Relaxed structures from a DFT study of C at the Σ13 (510)[001] symmetric tilt grain boundary in fcc Cu

They can include metastable forms and reference structures, such as a clean host or a free molecule. Learned potentials proposed many of the starting structures, and made any amorphous part.

A periodic cell (CCu204), relaxed in r2SCAN with the first 36 atoms held:
205
Lattice="10.727 0 0 0 9.1162 0 0 0 24.288" pbc="T T T"
Cu 2.682 0.606 0
Cu 6.257 0.606 0
Cu 9.833 0.606 0
Cu 0.894 4.289 0
Cu 4.47 4.289 0
Cu 8.045 4.289 0
Cu 2.682 6.128 0
Cu 6.257 6.128 0
Cu 9.833 6.128 0
Cu 0.894 7.963 0
Cu 4.47 7.963 0
Cu 8.045 7.963 0
Cu 2.682 2.718 1.156
Cu 6.257 2.718 1.156
Cu 9.833 2.718 1.156
Cu 0.894 0.916 1.518
Cu 4.47 0.916 1.518
Cu 8.045 0.916 1.518
Cu 2.682 8.123 1.769
Cu 6.257 8.123 1.769
Cu 9.833 8.123 1.769
Cu 0.894 6.397 1.901
Cu 4.47 6.397 1.901
Cu 8.045 6.397 1.901
Cu 0.894 6.397 22.387
Cu 4.47 6.397 22.387
Cu 8.045 6.397 22.387
Cu 2.682 8.123 22.519
Cu 6.257 8.123 22.519
Cu 9.833 8.123 22.519
Cu 0.894 0.916 22.77
Cu 4.47 0.916 22.77
Cu 8.045 0.916 22.77
Cu 2.682 2.718 23.132
Cu 6.257 2.718 23.132
Cu 9.833 2.718 23.132
Cu 2.682 4.812 2.241
Cu 6.258 4.811 2.241
Cu 9.833 4.811 2.241
Cu 0.895 3.083 2.74
Cu 4.47 3.081 2.742
Cu 8.048 3.081 2.742
Cu 6.259 1.213 3.149
Cu 2.683 1.216 3.151
Cu 9.834 1.216 3.151
Cu 0.896 8.515 3.487
Cu 4.471 8.514 3.484
Cu 8.047 8.514 3.483
Cu 2.683 6.787 3.807
Cu 6.259 6.786 3.805
Cu 9.835 6.787 3.806
Cu 0.896 5.118 4.11
Cu 4.472 5.116 4.108
Cu 8.048 5.117 4.107
Cu 2.683 3.385 4.443
Cu 6.261 3.381 4.44
Cu 9.837 3.385 4.443
Cu 0.897 1.593 4.819
Cu 4.474 1.589 4.819
Cu 8.047 1.588 4.819
Cu 2.686 8.916 5.205
Cu 6.261 8.916 5.205
Cu 9.837 8.917 5.204
Cu 0.898 7.158 5.592
Cu 4.475 7.158 5.585
Cu 8.049 7.158 5.584
Cu 2.686 5.42 5.921
Cu 6.262 5.417 5.916
Cu 9.838 5.42 5.92
Cu 0.899 3.695 6.218
Cu 4.473 3.691 6.212
Cu 8.052 3.69 6.211
Cu 2.688 1.961 6.541
Cu 6.262 1.956 6.545
Cu 9.838 1.961 6.541
Cu 0.9 0.213 6.918
Cu 4.476 0.2 6.919
Cu 8.05 0.2 6.92
Cu 2.69 7.532 7.301
Cu 6.264 7.524 7.306
Cu 9.838 7.533 7.299
Cu 0.901 5.724 7.701
Cu 4.481 5.727 7.685
Cu 8.047 5.727 7.682
Cu 2.69 3.997 8.036
Cu 6.264 3.994 8.022
Cu 9.838 3.998 8.036
Cu 0.901 2.342 8.342
Cu 4.481 2.326 8.329
Cu 8.049 2.325 8.328
Cu 2.693 0.604 8.637
Cu 6.265 0.589 8.641
Cu 9.837 0.602 8.636
Cu 0.902 7.92 8.966
Cu 4.479 7.897 8.978
Cu 8.052 7.894 8.978
Cu 6.266 6.031 9.388
Cu 2.702 6.058 9.362
Cu 9.827 6.059 9.358
Cu 4.487 4.3 9.903
Cu 8.046 4.301 9.897
Cu 0.905 4.303 9.962
Cu 2.717 2.679 10.216
Cu 6.269 2.695 10.224
Cu 9.815 2.677 10.213
Cu 0.902 0.988 10.368
Cu 4.491 0.972 10.365
Cu 8.044 0.969 10.364
Cu 2.696 8.222 10.614
Cu 6.267 8.19 10.616
Cu 9.836 8.221 10.615
Cu 0.898 6.475 10.939
Cu 4.48 6.4 10.982
Cu 8.054 6.396 10.985
Cu 6.271 1.122 12.147
Cu 4.542 2.936 12.149
Cu 8 2.943 12.147
Cu 6.264 4.817 12.061
C 0.902 4.865 12.062
Cu 4.486 8.499 12.147
Cu 8.047 8.496 12.148
Cu 2.716 1.144 12.152
Cu 9.817 1.143 12.152
Cu 0.901 2.908 12.157
Cu 2.854 4.763 12.23
Cu 0.904 8.55 12.153
Cu 9.685 4.785 12.285
Cu 0.914 6.427 13.309
Cu 4.536 6.397 13.309
Cu 7.986 6.399 13.311
Cu 2.702 8.199 13.672
Cu 6.265 8.203 13.689
Cu 9.834 8.192 13.669
Cu 0.902 0.987 13.93
Cu 4.488 0.965 13.934
Cu 8.047 0.962 13.934
Cu 2.719 2.682 14.081
Cu 6.269 2.68 14.074
Cu 9.812 2.682 14.084
Cu 0.904 4.289 14.368
Cu 4.504 4.297 14.393
Cu 8.028 4.299 14.395
Cu 2.717 6.037 14.902
Cu 9.818 6.033 14.892
Cu 6.262 6.043 14.951
Cu 0.903 7.896 15.299
Cu 4.479 7.892 15.32
Cu 8.054 7.891 15.319
Cu 2.692 0.591 15.649
Cu 9.838 0.587 15.648
Cu 6.265 0.587 15.662
Cu 0.9 2.329 15.957
Cu 4.479 2.32 15.968
Cu 8.05 2.319 15.968
Cu 2.69 3.992 16.261
Cu 6.265 3.986 16.272
Cu 9.838 3.993 16.261
Cu 0.9 5.723 16.579
Cu 4.473 5.723 16.619
Cu 8.057 5.724 16.614
Cu 2.685 7.52 16.98
Cu 6.265 7.526 16.997
Cu 9.845 7.518 16.977
Cu 0.9 0.198 17.363
Cu 4.472 0.196 17.375
Cu 8.054 0.195 17.374
Cu 2.685 1.951 17.748
Cu 9.84 1.951 17.746
Cu 6.263 1.951 17.753
Cu 0.898 3.689 18.072
Cu 4.471 3.686 18.082
Cu 8.053 3.686 18.081
Cu 2.682 5.416 18.371
Cu 6.263 5.415 18.375
Cu 9.843 5.416 18.371
Cu 0.899 7.154 18.696
Cu 4.47 7.156 18.707
Cu 8.054 7.156 18.706
Cu 2.682 8.909 19.083
Cu 6.261 8.912 19.088
Cu 9.84 8.908 19.082
Cu 0.896 1.585 19.469
Cu 4.471 1.585 19.473
Cu 8.05 1.584 19.473
Cu 2.681 3.38 19.846
Cu 6.26 3.38 19.849
Cu 9.838 3.38 19.846
Cu 0.896 5.115 20.18
Cu 4.469 5.115 20.182
Cu 8.049 5.116 20.182
Cu 2.682 6.783 20.485
Cu 6.259 6.783 20.484
Cu 9.838 6.783 20.484
Cu 0.895 8.511 20.804
Cu 4.47 8.513 20.806
Cu 8.049 8.512 20.806
Cu 2.682 1.212 21.138
Cu 6.258 1.212 21.14
Cu 9.835 1.211 21.138
Cu 0.894 3.081 21.547
Cu 4.469 3.079 21.545
Cu 8.047 3.08 21.546
Cu 2.681 4.811 22.05
Cu 6.256 4.809 22.048
Cu 9.832 4.81 22.049

A periodic cell (CCu204), relaxed in r2SCAN with the first 36 atoms held:
205
Lattice="10.727 0 0 0 9.1162 0 0 0 24.288" pbc="T T T"
Cu 2.682 0.606 0
Cu 6.257 0.606 0
Cu 9.833 0.606 0
Cu 0.894 4.289 0
Cu 4.47 4.289 0
Cu 8.045 4.289 0
Cu 2.682 6.128 0
Cu 6.257 6.128 0
Cu 9.833 6.128 0
Cu 0.894 7.963 0
Cu 4.47 7.963 0
Cu 8.045 7.963 0
Cu 2.682 2.718 1.156
Cu 6.257 2.718 1.156
Cu 9.833 2.718 1.156
Cu 0.894 0.916 1.518
Cu 4.47 0.916 1.518
Cu 8.045 0.916 1.518
Cu 2.682 8.123 1.769
Cu 6.257 8.123 1.769
Cu 9.833 8.123 1.769
Cu 0.894 6.397 1.901
Cu 4.47 6.397 1.901
Cu 8.045 6.397 1.901
Cu 0.894 6.397 22.387
Cu 4.47 6.397 22.387
Cu 8.045 6.397 22.387
Cu 2.682 8.123 22.519
Cu 6.257 8.123 22.519
Cu 9.833 8.123 22.519
Cu 0.894 0.916 22.77
Cu 4.47 0.916 22.77
Cu 8.045 0.916 22.77
Cu 2.682 2.718 23.132
Cu 6.257 2.718 23.132
Cu 9.833 2.718 23.132
Cu 2.683 4.81 2.238
Cu 6.258 4.809 2.241
Cu 9.833 4.81 2.239
Cu 0.895 3.079 2.74
Cu 4.472 3.077 2.741
Cu 8.045 3.078 2.74
Cu 2.685 1.211 3.147
Cu 6.258 1.21 3.149
Cu 9.833 1.211 3.147
Cu 0.895 8.511 3.479
Cu 4.473 8.513 3.481
Cu 8.045 8.513 3.481
Cu 2.685 6.782 3.8
Cu 6.259 6.784 3.804
Cu 9.833 6.782 3.801
Cu 0.897 5.112 4.103
Cu 4.473 5.111 4.104
Cu 8.046 5.111 4.105
Cu 2.686 3.376 4.439
Cu 6.259 3.374 4.444
Cu 9.834 3.376 4.439
Cu 0.898 1.581 4.812
Cu 4.473 1.584 4.82
Cu 8.047 1.583 4.819
Cu 2.687 8.91 5.199
Cu 6.261 8.909 5.207
Cu 9.836 8.909 5.198
Cu 0.899 7.154 5.573
Cu 4.473 7.152 5.58
Cu 8.049 7.153 5.579
Cu 2.688 5.412 5.905
Cu 6.261 5.413 5.912
Cu 9.837 5.412 5.907
Cu 0.899 3.679 6.205
Cu 4.473 3.684 6.213
Cu 8.051 3.684 6.213
Cu 2.683 1.944 6.538
Cu 6.262 1.943 6.546
Cu 9.841 1.943 6.537
Cu 0.9 0.192 6.913
Cu 4.474 0.189 6.915
Cu 8.052 0.188 6.916
Cu 2.684 7.522 7.295
Cu 6.262 7.511 7.308
Cu 9.844 7.523 7.293
Cu 0.902 5.721 7.658
Cu 4.471 5.728 7.678
Cu 8.056 5.728 7.675
Cu 2.683 3.982 8.012
Cu 6.264 3.989 8.006
Cu 9.846 3.982 8.013
Cu 0.901 2.312 8.33
Cu 4.471 2.305 8.317
Cu 8.06 2.305 8.317
Cu 2.684 0.586 8.644
Cu 6.265 0.575 8.645
Cu 9.846 0.586 8.643
Cu 0.902 7.894 8.973
Cu 4.469 7.895 8.97
Cu 8.062 7.894 8.97
Cu 2.659 6.032 9.36
Cu 6.268 6.021 9.388
Cu 9.868 6.035 9.35
Cu 0.9 4.296 9.887
Cu 4.46 4.293 9.852
Cu 8.072 4.291 9.851
Cu 2.682 2.699 10.229
Cu 6.265 2.676 10.178
Cu 9.85 2.697 10.23
Cu 0.904 0.97 10.374
Cu 4.471 0.964 10.366
Cu 8.06 0.965 10.367
Cu 2.684 8.194 10.624
Cu 6.267 8.165 10.61
Cu 9.848 8.2 10.622
Cu 4.41 6.398 10.948
Cu 0.891 6.394 10.979
Cu 8.13 6.396 10.951
Cu 6.273 4.776 11.694
Cu 2.695 1.134 12.147
Cu 6.265 1.137 12.114
Cu 9.841 1.134 12.147
Cu 0.904 2.967 12.139
Cu 4.445 2.961 12.101
Cu 8.089 2.957 12.102
Cu 2.654 4.823 12.106
Cu 9.874 4.818 12.148
Cu 4.492 8.473 12.147
Cu 8.041 8.475 12.147
Cu 0.904 8.497 12.158
Cu 4.709 6.313 13.267
Cu 7.823 6.317 13.267
Cu 0.907 6.381 13.294
C 6.267 4.81 13.637
Cu 2.722 8.146 13.64
Cu 9.812 8.149 13.64
Cu 6.267 8.278 13.703
Cu 0.904 0.978 13.909
Cu 4.482 0.994 13.906
Cu 8.051 0.995 13.906
Cu 2.692 2.717 14.043
Cu 6.265 2.739 14.006
Cu 9.844 2.715 14.043
Cu 0.904 4.3 14.384
Cu 4.478 4.29 14.486
Cu 8.058 4.286 14.471
Cu 2.736 6.022 14.846
Cu 9.797 6.021 14.844
Cu 6.266 6.117 15.116
Cu 0.903 7.89 15.266
Cu 4.473 7.895 15.306
Cu 8.059 7.897 15.307
Cu 2.686 0.578 15.615
Cu 9.844 0.581 15.615
Cu 6.264 0.621 15.652
Cu 0.901 2.314 15.947
Cu 4.461 2.304 15.974
Cu 8.067 2.305 15.972
Cu 2.675 3.995 16.258
Cu 6.266 3.966 16.34
Cu 9.854 3.995 16.258
Cu 0.901 5.738 16.564
Cu 4.433 5.743 16.662
Cu 8.097 5.743 16.661
Cu 2.671 7.524 16.966
Cu 9.859 7.525 16.965
Cu 6.266 7.575 17.036
Cu 0.899 0.192 17.347
Cu 4.459 0.196 17.369
Cu 8.068 0.198 17.371
Cu 2.675 1.945 17.737
Cu 9.85 1.945 17.738
Cu 6.264 1.937 17.762
Cu 0.898 3.688 18.066
Cu 4.46 3.684 18.083
Cu 8.066 3.683 18.085
Cu 2.663 5.419 18.378
Cu 6.263 5.432 18.374
Cu 9.862 5.419 18.379
Cu 0.898 7.158 18.7
Cu 4.457 7.169 18.718
Cu 8.068 7.169 18.719
Cu 2.675 8.912 19.082
Cu 6.261 8.923 19.106
Cu 9.848 8.912 19.083
Cu 0.897 1.584 19.466
Cu 4.463 1.583 19.472
Cu 8.057 1.583 19.473
Cu 2.679 3.376 19.844
Cu 6.261 3.383 19.841
Cu 9.841 3.376 19.846
Cu 0.896 5.113 20.187
Cu 4.467 5.118 20.178
Cu 8.052 5.118 20.179
Cu 2.679 6.784 20.489
Cu 6.26 6.786 20.482
Cu 9.841 6.784 20.489
Cu 0.896 8.514 20.807
Cu 4.467 8.515 20.811
Cu 8.051 8.515 20.811
Cu 2.68 1.212 21.14
Cu 6.259 1.221 21.142
Cu 9.838 1.213 21.14
Cu 0.894 3.078 21.548
Cu 4.469 3.08 21.542
Cu 8.046 3.08 21.543
Cu 2.682 4.809 22.049
Cu 6.256 4.81 22.043
Cu 9.832 4.809 22.05

A periodic cell (CCu204), relaxed in r2SCAN with the first 36 atoms held:
205
Lattice="10.727 0 0 0 9.1162 0 0 0 24.288" pbc="T T T"
Cu 2.682 0.606 0
Cu 6.257 0.606 0
Cu 9.833 0.606 0
Cu 0.894 4.289 0
Cu 4.47 4.289 0
Cu 8.045 4.289 0
Cu 2.682 6.128 0
Cu 6.257 6.128 0
Cu 9.833 6.128 0
Cu 0.894 7.963 0
Cu 4.47 7.963 0
Cu 8.045 7.963 0
Cu 2.682 2.718 1.156
Cu 6.257 2.718 1.156
Cu 9.833 2.718 1.156
Cu 0.894 0.916 1.518
Cu 4.47 0.916 1.518
Cu 8.045 0.916 1.518
Cu 2.682 8.123 1.769
Cu 6.257 8.123 1.769
Cu 9.833 8.123 1.769
Cu 0.894 6.397 1.901
Cu 4.47 6.397 1.901
Cu 8.045 6.397 1.901
Cu 0.894 6.397 22.387
Cu 4.47 6.397 22.387
Cu 8.045 6.397 22.387
Cu 2.682 8.123 22.519
Cu 6.257 8.123 22.519
Cu 9.833 8.123 22.519
Cu 0.894 0.916 22.77
Cu 4.47 0.916 22.77
Cu 8.045 0.916 22.77
Cu 2.682 2.718 23.132
Cu 6.257 2.718 23.132
Cu 9.833 2.718 23.132
Cu 2.681 4.811 2.243
Cu 6.257 4.81 2.243
Cu 9.834 4.811 2.243
Cu 0.895 3.081 2.744
Cu 4.47 3.08 2.744
Cu 8.047 3.079 2.74
Cu 2.684 1.216 3.151
Cu 6.259 1.212 3.151
Cu 9.833 1.213 3.15
Cu 0.893 8.514 3.484
Cu 4.473 8.514 3.485
Cu 8.046 8.513 3.484
Cu 2.682 6.786 3.808
Cu 6.26 6.785 3.806
Cu 9.832 6.786 3.805
Cu 0.894 5.116 4.109
Cu 4.471 5.117 4.109
Cu 8.047 5.114 4.108
Cu 2.684 3.382 4.446
Cu 6.262 3.38 4.442
Cu 9.834 3.38 4.442
Cu 0.894 1.586 4.821
Cu 4.475 1.585 4.823
Cu 8.048 1.586 4.823
Cu 2.684 8.917 5.203
Cu 6.265 8.912 5.209
Cu 9.833 8.913 5.207
Cu 0.892 7.158 5.585
Cu 4.479 7.158 5.586
Cu 8.049 7.155 5.59
Cu 2.686 5.42 5.921
Cu 6.27 5.418 5.918
Cu 9.829 5.417 5.916
Cu 0.894 3.69 6.21
Cu 4.479 3.689 6.211
Cu 8.049 3.69 6.218
Cu 2.687 1.949 6.543
Cu 6.267 1.952 6.547
Cu 9.833 1.953 6.548
Cu 0.893 0.198 6.921
Cu 4.481 0.197 6.922
Cu 8.05 0.195 6.929
Cu 2.688 7.54 7.292
Cu 6.271 7.521 7.316
Cu 9.831 7.52 7.314
Cu 0.882 5.728 7.675
Cu 4.496 5.727 7.677
Cu 8.051 5.731 7.71
Cu 2.688 3.981 8.015
Cu 6.271 3.994 8.027
Cu 9.832 3.996 8.027
Cu 0.893 2.319 8.32
Cu 4.483 2.319 8.32
Cu 8.052 2.323 8.336
Cu 2.688 0.596 8.652
Cu 6.27 0.592 8.654
Cu 9.834 0.591 8.653
Cu 0.895 7.901 8.975
Cu 4.484 7.9 8.975
Cu 8.053 7.893 8.995
Cu 2.69 6.044 9.291
Cu 6.243 6.024 9.426
Cu 9.866 6.029 9.424
Cu 0.896 4.289 9.873
Cu 4.482 4.287 9.875
Cu 8.055 4.304 9.898
Cu 2.689 2.715 10.233
Cu 6.274 2.711 10.24
Cu 9.834 2.708 10.238
Cu 0.898 0.993 10.363
Cu 4.483 0.993 10.364
Cu 8.054 0.98 10.376
Cu 2.691 8.219 10.611
Cu 6.26 8.184 10.631
Cu 9.848 8.187 10.631
Cu 0.977 6.385 10.98
Cu 4.408 6.383 10.978
Cu 8.056 6.395 10.987
Cu 6.268 1.141 12.147
Cu 9.843 1.141 12.146
Cu 2.69 1.193 12.147
Cu 0.883 2.974 12.143
Cu 4.501 2.974 12.145
Cu 8.057 2.978 12.146
Cu 6.271 4.829 12.106
Cu 9.841 4.834 12.137
Cu 0.902 8.534 12.148
Cu 4.479 8.532 12.149
Cu 8.055 8.502 12.147
Cu 2.694 4.741 12.178
C 2.705 6.794 12.151
Cu 0.971 6.392 13.318
Cu 4.422 6.386 13.317
Cu 8.051 6.391 13.3
Cu 2.692 8.217 13.686
Cu 6.263 8.188 13.666
Cu 9.847 8.186 13.664
Cu 0.896 0.992 13.931
Cu 4.485 0.996 13.93
Cu 8.055 0.981 13.918
Cu 6.276 2.715 14.049
Cu 9.835 2.712 14.049
Cu 2.689 2.713 14.06
Cu 0.9 4.291 14.415
Cu 4.482 4.288 14.419
Cu 8.056 4.305 14.391
Cu 6.248 6.027 14.874
Cu 9.862 6.028 14.868
Cu 2.692 6.038 14.994
Cu 0.893 7.901 15.318
Cu 4.487 7.902 15.32
Cu 8.055 7.893 15.298
Cu 2.69 0.598 15.64
Cu 6.272 0.595 15.639
Cu 9.833 0.593 15.639
Cu 0.893 2.32 15.971
Cu 4.485 2.32 15.973
Cu 8.053 2.326 15.956
Cu 2.689 3.979 16.278
Cu 6.271 3.994 16.265
Cu 9.835 3.995 16.263
Cu 0.884 5.728 16.613
Cu 4.495 5.727 16.615
Cu 8.055 5.73 16.583
Cu 2.688 7.539 16.994
Cu 6.273 7.523 16.976
Cu 9.833 7.522 16.975
Cu 0.894 0.199 17.369
Cu 4.482 0.199 17.371
Cu 8.05 0.196 17.363
Cu 2.687 1.948 17.75
Cu 6.268 1.951 17.747
Cu 9.833 1.952 17.745
Cu 0.894 3.688 18.081
Cu 4.479 3.688 18.082
Cu 8.05 3.69 18.075
Cu 2.687 5.42 18.366
Cu 6.27 5.419 18.37
Cu 9.831 5.418 18.37
Cu 0.893 7.16 18.703
Cu 4.479 7.16 18.703
Cu 8.05 7.158 18.7
Cu 2.686 8.914 19.086
Cu 6.264 8.911 19.084
Cu 9.834 8.912 19.082
Cu 0.894 1.585 19.471
Cu 4.474 1.586 19.471
Cu 8.049 1.585 19.469
Cu 2.684 3.381 19.844
Cu 6.262 3.38 19.847
Cu 9.833 3.379 19.847
Cu 0.895 5.117 20.179
Cu 4.472 5.117 20.179
Cu 8.047 5.116 20.181
Cu 2.685 6.786 20.481
Cu 6.261 6.784 20.484
Cu 9.834 6.785 20.483
Cu 0.895 8.513 20.805
Cu 4.472 8.513 20.806
Cu 8.047 8.513 20.805
Cu 2.683 1.213 21.138
Cu 6.26 1.212 21.138
Cu 9.833 1.212 21.139
Cu 0.894 3.08 21.545
Cu 4.471 3.08 21.545
Cu 8.045 3.079 21.547
Cu 2.681 4.811 22.046
Cu 6.257 4.81 22.047
Cu 9.832 4.81 22.047

A periodic cell (CCu204), relaxed in r2SCAN with the first 36 atoms held:
205
Lattice="10.727 0 0 0 9.1162 0 0 0 24.288" pbc="T T T"
Cu 2.682 0.606 0
Cu 6.257 0.606 0
Cu 9.833 0.606 0
Cu 0.894 4.289 0
Cu 4.47 4.289 0
Cu 8.045 4.289 0
Cu 2.682 6.128 0
Cu 6.257 6.128 0
Cu 9.833 6.128 0
Cu 0.894 7.963 0
Cu 4.47 7.963 0
Cu 8.045 7.963 0
Cu 2.682 2.718 1.156
Cu 6.257 2.718 1.156
Cu 9.833 2.718 1.156
Cu 0.894 0.916 1.518
Cu 4.47 0.916 1.518
Cu 8.045 0.916 1.518
Cu 2.682 8.123 1.769
Cu 6.257 8.123 1.769
Cu 9.833 8.123 1.769
Cu 0.894 6.397 1.901
Cu 4.47 6.397 1.901
Cu 8.045 6.397 1.901
Cu 0.894 6.397 22.387
Cu 4.47 6.397 22.387
Cu 8.045 6.397 22.387
Cu 2.682 8.123 22.519
Cu 6.257 8.123 22.519
Cu 9.833 8.123 22.519
Cu 0.894 0.916 22.77
Cu 4.47 0.916 22.77
Cu 8.045 0.916 22.77
Cu 2.682 2.718 23.132
Cu 6.257 2.718 23.132
Cu 9.833 2.718 23.132
Cu 2.682 4.809 2.24
Cu 6.257 4.811 2.239
Cu 9.834 4.811 2.237
Cu 0.896 3.078 2.742
Cu 4.469 3.078 2.743
Cu 8.047 3.081 2.738
Cu 2.682 1.212 3.148
Cu 6.256 1.213 3.149
Cu 9.836 1.213 3.148
Cu 0.896 8.514 3.484
Cu 4.47 8.514 3.484
Cu 8.047 8.514 3.481
Cu 2.683 6.785 3.801
Cu 6.258 6.785 3.803
Cu 9.836 6.785 3.802
Cu 0.896 5.115 4.102
Cu 4.471 5.116 4.102
Cu 8.048 5.115 4.103
Cu 2.684 3.377 4.445
Cu 6.261 3.38 4.437
Cu 9.836 3.38 4.436
Cu 0.899 1.583 4.821
Cu 4.469 1.584 4.821
Cu 8.049 1.585 4.813
Cu 2.685 8.911 5.206
Cu 6.26 8.914 5.202
Cu 9.839 8.913 5.202
Cu 0.901 7.155 5.583
Cu 4.471 7.155 5.583
Cu 8.05 7.159 5.577
Cu 2.685 5.416 5.91
Cu 6.261 5.418 5.908
Cu 9.839 5.418 5.908
Cu 0.896 3.691 6.206
Cu 4.476 3.69 6.207
Cu 8.051 3.686 6.204
Cu 2.687 1.946 6.546
Cu 6.261 1.951 6.535
Cu 9.84 1.95 6.535
Cu 0.902 0.191 6.922
Cu 4.473 0.191 6.922
Cu 8.051 0.198 6.911
Cu 2.688 7.519 7.309
Cu 6.261 7.526 7.295
Cu 9.842 7.526 7.298
Cu 0.9 5.733 7.682
Cu 4.476 5.732 7.68
Cu 8.052 5.731 7.664
Cu 2.688 3.993 8.008
Cu 6.274 3.992 8.011
Cu 9.829 3.992 8.011
Cu 0.898 2.316 8.318
Cu 4.479 2.315 8.318
Cu 8.053 2.32 8.32
Cu 6.267 0.592 8.632
Cu 9.839 0.592 8.633
Cu 2.689 0.58 8.659
Cu 0.904 7.891 8.985
Cu 4.476 7.892 8.983
Cu 8.053 7.898 8.961
Cu 2.692 6.024 9.402
Cu 6.282 6.047 9.364
Cu 9.82 6.043 9.371
Cu 0.863 4.312 9.831
Cu 4.519 4.313 9.831
Cu 8.049 4.314 9.889
Cu 2.693 2.717 10.194
Cu 6.29 2.697 10.219
Cu 9.816 2.702 10.22
Cu 0.883 0.964 10.356
Cu 4.499 0.962 10.357
Cu 8.056 0.97 10.355
Cu 6.278 8.209 10.61
Cu 9.831 8.205 10.61
Cu 2.691 8.16 10.652
Cu 0.857 6.388 10.977
Cu 4.529 6.39 10.979
Cu 8.046 6.42 10.978
Cu 2.69 1.103 12.149
Cu 6.287 1.144 12.15
Cu 9.826 1.146 12.149
Cu 4.618 3.039 12.144
Cu 8.055 2.96 12.147
C 2.69 3.07 12.146
Cu 6.365 4.853 12.14
Cu 9.74 4.857 12.115
Cu 2.697 5.012 12.127
Cu 0.879 8.493 12.147
Cu 4.503 8.495 12.149
Cu 8.056 8.511 12.149
Cu 0.765 3.054 12.15
Cu 0.855 6.381 13.306
Cu 4.529 6.388 13.31
Cu 8.059 6.415 13.309
Cu 2.691 8.157 13.641
Cu 6.28 8.204 13.685
Cu 9.833 8.202 13.685
Cu 0.883 0.961 13.939
Cu 4.499 0.961 13.939
Cu 8.057 0.968 13.941
Cu 2.69 2.711 14.098
Cu 6.291 2.7 14.072
Cu 9.818 2.702 14.073
Cu 8.055 4.314 14.402
Cu 0.864 4.312 14.464
Cu 4.522 4.313 14.46
Cu 2.692 6.024 14.888
Cu 6.287 6.044 14.924
Cu 9.826 6.042 14.924
Cu 0.905 7.885 15.306
Cu 4.477 7.889 15.307
Cu 8.055 7.893 15.331
Cu 2.689 0.576 15.633
Cu 6.268 0.59 15.658
Cu 9.839 0.589 15.659
Cu 0.9 2.315 15.974
Cu 4.478 2.316 15.974
Cu 8.053 2.321 15.972
Cu 2.689 3.993 16.284
Cu 6.274 3.991 16.281
Cu 9.831 3.991 16.282
Cu 0.902 5.732 16.612
Cu 4.478 5.731 16.61
Cu 8.053 5.729 16.627
Cu 2.691 7.517 16.981
Cu 6.262 7.524 16.993
Cu 9.844 7.524 16.993
Cu 0.903 0.189 17.369
Cu 4.473 0.19 17.369
Cu 8.051 0.199 17.379
Cu 2.687 1.942 17.744
Cu 6.262 1.949 17.756
Cu 9.84 1.948 17.756
Cu 0.897 3.689 18.085
Cu 4.477 3.689 18.086
Cu 8.051 3.685 18.088
Cu 2.688 5.416 18.38
Cu 6.261 5.417 18.381
Cu 9.84 5.417 18.382
Cu 0.902 7.154 18.708
Cu 4.472 7.155 18.708
Cu 8.05 7.159 18.712
Cu 2.686 8.908 19.085
Cu 6.26 8.911 19.088
Cu 9.839 8.91 19.088
Cu 0.899 1.582 19.47
Cu 4.47 1.583 19.47
Cu 8.048 1.584 19.478
Cu 2.685 3.376 19.844
Cu 6.259 3.378 19.853
Cu 9.835 3.379 19.853
Cu 0.898 5.115 20.187
Cu 4.471 5.115 20.188
Cu 8.046 5.115 20.187
Cu 2.684 6.783 20.489
Cu 6.258 6.784 20.487
Cu 9.837 6.784 20.487
Cu 0.897 8.512 20.807
Cu 4.471 8.513 20.806
Cu 8.047 8.513 20.808
Cu 2.684 1.211 21.14
Cu 6.257 1.212 21.14
Cu 9.836 1.212 21.14
Cu 0.896 3.078 21.546
Cu 4.469 3.078 21.546
Cu 8.045 3.08 21.55
Cu 2.681 4.809 22.049
Cu 6.255 4.81 22.052
Cu 9.833 4.81 22.051
